Relaxed structures: Pnma CaZrO3(001) on F-43m TiCoSb(110)

1 cell of CaZrO3(001) on 2 of TiCoSb(110), with [100] along [001]; the film is strained by +3.2% and +1.3% in the plane and −1.6% along its normal. The learned potential PET-MAD placed the film on the substrate, for up to three pairs of terminations. DFT then relaxed up to 6 Å on each side of the interface, with the rest of the substrate held and the rest of the film rigid, and the same atoms of each slab alone.

The interface (14 Ca, 22 Co, 42 O, 22 Sb, 22 Ti and 14 Zr atoms), relaxed in r2SCAN+rVV10:
136
Lattice="0 5.8395 0 -8.2583 0 0 0 0 53.76" pbc="T T F"
Sb -4.133 2.806 6.577
Sb -0.004 2.806 6.577
Co -6.198 4.296 6.923
Co -2.069 4.296 6.923
Ti -4.13 5.751 6.89
Ti -0.001 5.751 6.89
Ti -6.192 2.919 8.735
Ti -2.063 2.919 8.735
Co -4.132 1.406 8.804
Co -0.003 1.406 8.804
Sb -6.196 5.836 8.851
Sb -2.067 5.836 8.851
Sb -4.131 2.91 10.842
Sb -0.002 2.91 10.842
Co -6.195 4.369 10.893
Co -2.066 4.369 10.893
Ti -8.257 5.83 10.881
Ti -4.128 5.83 10.881
Sb -6.194 0 12.917
Sb -2.065 0 12.917
Co -4.129 1.46 12.917
Co 0 1.46 12.917
Ti -6.194 2.92 12.917
Ti -2.065 2.92 12.917
Ti -4.129 0 14.982
Ti 0 0 14.982
Sb -4.129 2.92 14.982
Sb 0 2.92 14.982
Co -6.194 4.38 14.982
Co -2.065 4.38 14.982
Sb -6.194 0 17.047
Sb -2.065 0 17.047
Co -4.129 1.46 17.047
Co 0 1.46 17.047
Ti -6.194 2.92 17.047
Ti -2.065 2.92 17.047
Ti -4.129 0 19.111
Ti 0 0 19.111
Sb -4.129 2.92 19.111
Sb 0 2.92 19.111
Co -6.194 4.38 19.111
Co -2.065 4.38 19.111
Sb -6.194 0 21.176
Sb -2.065 0 21.176
Co -4.129 1.46 21.176
Co 0 1.46 21.176
Ti -6.194 2.92 21.176
Ti -2.065 2.92 21.176
Ti -4.115 0.01 23.242
Ti -0.013 0.01 23.242
Sb -4.128 2.932 23.229
Sb 0 2.932 23.23
Co -6.193 4.392 23.221
Co -2.064 4.389 23.261
Sb -6.193 0.057 25.237
Sb -2.064 0.008 25.337
Co -4.107 1.452 25.259
Co -0.021 1.452 25.26
Ti -6.193 2.976 25.299
Ti -2.064 2.954 25.313
Co -6.193 4.281 27.122
Ti -8.214 5.695 27.304
Ti -4.171 5.694 27.304
Sb -4.103 2.797 27.394
Sb -0.025 2.798 27.393
Co -2.064 4.462 27.499
O -7.864 0.051 29.129
O -4.519 0.05 29.13
Ca -2.062 1.063 29.715
O -2.062 4.515 29.679
Ca -6.19 1.446 29.89
Zr -4.11 4.119 30.118
Zr -0.012 4.12 30.119
O -6.191 3.775 30.533
O -3.646 2.273 31.021
O -0.479 2.274 31.021
O -3.81 5.094 31.847
O -0.312 5.094 31.847
O -6.191 0.938 32.168
Zr -8.253 1.148 32.735
Zr -4.127 1.147 32.737
Ca -2.061 3.728 32.701
Ca -6.189 4.401 32.842
O -2.062 1.363 33.289
O -7.799 2.879 33.821
O -4.581 2.878 33.822
O -7.792 5.832 34.421
O -4.598 5.826 34.417
O -2.058 4.32 34.93
Ca -6.194 1.473 35.399
Zr -8.253 4.08 35.49
Zr -4.125 4.08 35.49
Ca -2.053 0.845 35.581
O -6.192 3.84 36.048
O -3.659 2.329 36.559
O -0.462 2.329 36.559
O -3.658 5.249 37.161
O -0.459 5.248 37.163
O -6.192 0.924 37.673
Ca -2.053 3.765 38.142
Zr -8.254 1.159 38.232
Zr -4.126 1.159 38.231
Ca -6.194 4.392 38.322
O -2.058 1.397 38.791
O -7.793 2.912 39.301
O -4.594 2.908 39.303
O -7.792 5.832 39.904
O -4.598 5.826 39.9
O -2.058 4.32 40.414
Ca -6.194 1.473 40.882
Zr -8.253 4.08 40.974
Zr -4.125 4.08 40.973
Ca -2.053 0.845 41.064
O -6.192 3.84 41.532
O -3.659 2.329 42.043
O -0.462 2.329 42.043
O -3.633 5.28 42.623
O -0.49 5.282 42.624
O -6.189 0.938 43.174
Ca -2.062 3.726 43.574
Zr -4.121 1.123 43.737
Zr 0 1.123 43.739
Ca -6.191 4.43 43.806
O -2.059 1.413 44.294
O -7.963 3.071 44.589
O -4.417 3.071 44.588
O -7.82 0.024 45.415
O -4.556 0.027 45.417
O -2.059 4.429 46.297
Zr -8.227 3.864 46.368
Zr -4.153 3.864 46.368
Ca -2.063 0.995 46.548
Ca -6.191 1.261 46.678
O -6.189 3.959 46.806
O -3.962 2.14 47.247
O -0.156 2.136 47.244

The strained slab of Pnma CaZrO3(001) alone (14 Ca, 42 O and 14 Zr atoms), relaxed in r2SCAN+rVV10:
70
Lattice="0 5.8395 0 -8.2583 0 0 0 0 32" pbc="T T F"
O -8.16 0.291 6.979
O -4.213 0.291 6.98
O -2.059 3.933 7.287
Ca -2.059 1.493 7.522
Ca -6.187 1.422 7.71
Zr -4.062 4.395 7.821
Zr -0.054 4.396 7.821
O -6.188 3.876 7.882
O -3.767 2.397 8.853
O -0.352 2.398 8.853
O -3.763 5.161 9.607
O -0.354 5.162 9.606
O -6.189 0.925 9.934
Zr -8.251 1.238 10.5
Zr -4.123 1.237 10.502
Ca -2.057 3.781 10.453
Ca -6.186 4.458 10.641
O -2.059 1.438 11.054
O -7.758 2.929 11.61
O -4.618 2.927 11.612
O -7.79 0.039 12.195
O -4.596 0.033 12.191
O -2.056 4.367 12.704
Ca -6.192 1.519 13.173
Zr -8.251 4.126 13.265
Zr -4.122 4.127 13.264
Ca -2.051 0.892 13.355
O -6.189 3.887 13.822
O -3.656 2.376 14.334
O -0.46 2.376 14.333
O -3.656 5.296 14.935
O -0.457 5.294 14.937
O -6.19 0.971 15.447
Ca -2.051 3.811 15.916
Zr -8.252 1.206 16.006
Zr -4.123 1.206 16.006
Ca -6.192 4.439 16.096
O -2.055 1.443 16.565
O -7.791 2.959 17.075
O -4.592 2.954 17.077
O -7.79 0.039 17.678
O -4.596 0.033 17.674
O -2.056 4.367 18.188
Ca -6.192 1.519 18.656
Zr -8.251 4.126 18.748
Zr -4.122 4.127 18.747
Ca -2.051 0.892 18.838
O -6.189 3.887 19.305
O -3.656 2.376 19.817
O -0.46 2.376 19.817
O -3.631 5.326 20.397
O -0.488 5.328 20.398
O -6.186 0.985 20.948
Ca -2.06 3.772 21.348
Zr -8.257 1.169 21.513
Zr -4.119 1.169 21.511
Ca -6.189 4.477 21.58
O -2.057 1.46 22.068
O -7.961 3.117 22.363
O -4.414 3.118 22.362
O -7.818 0.071 23.189
O -4.554 0.073 23.192
Zr -8.225 3.911 24.142
Zr -4.151 3.911 24.142
O -2.057 4.475 24.071
Ca -2.061 1.041 24.322
Ca -6.188 1.308 24.452
O -6.187 4.006 24.58
O -3.959 2.187 25.021
O -0.153 2.183 25.018
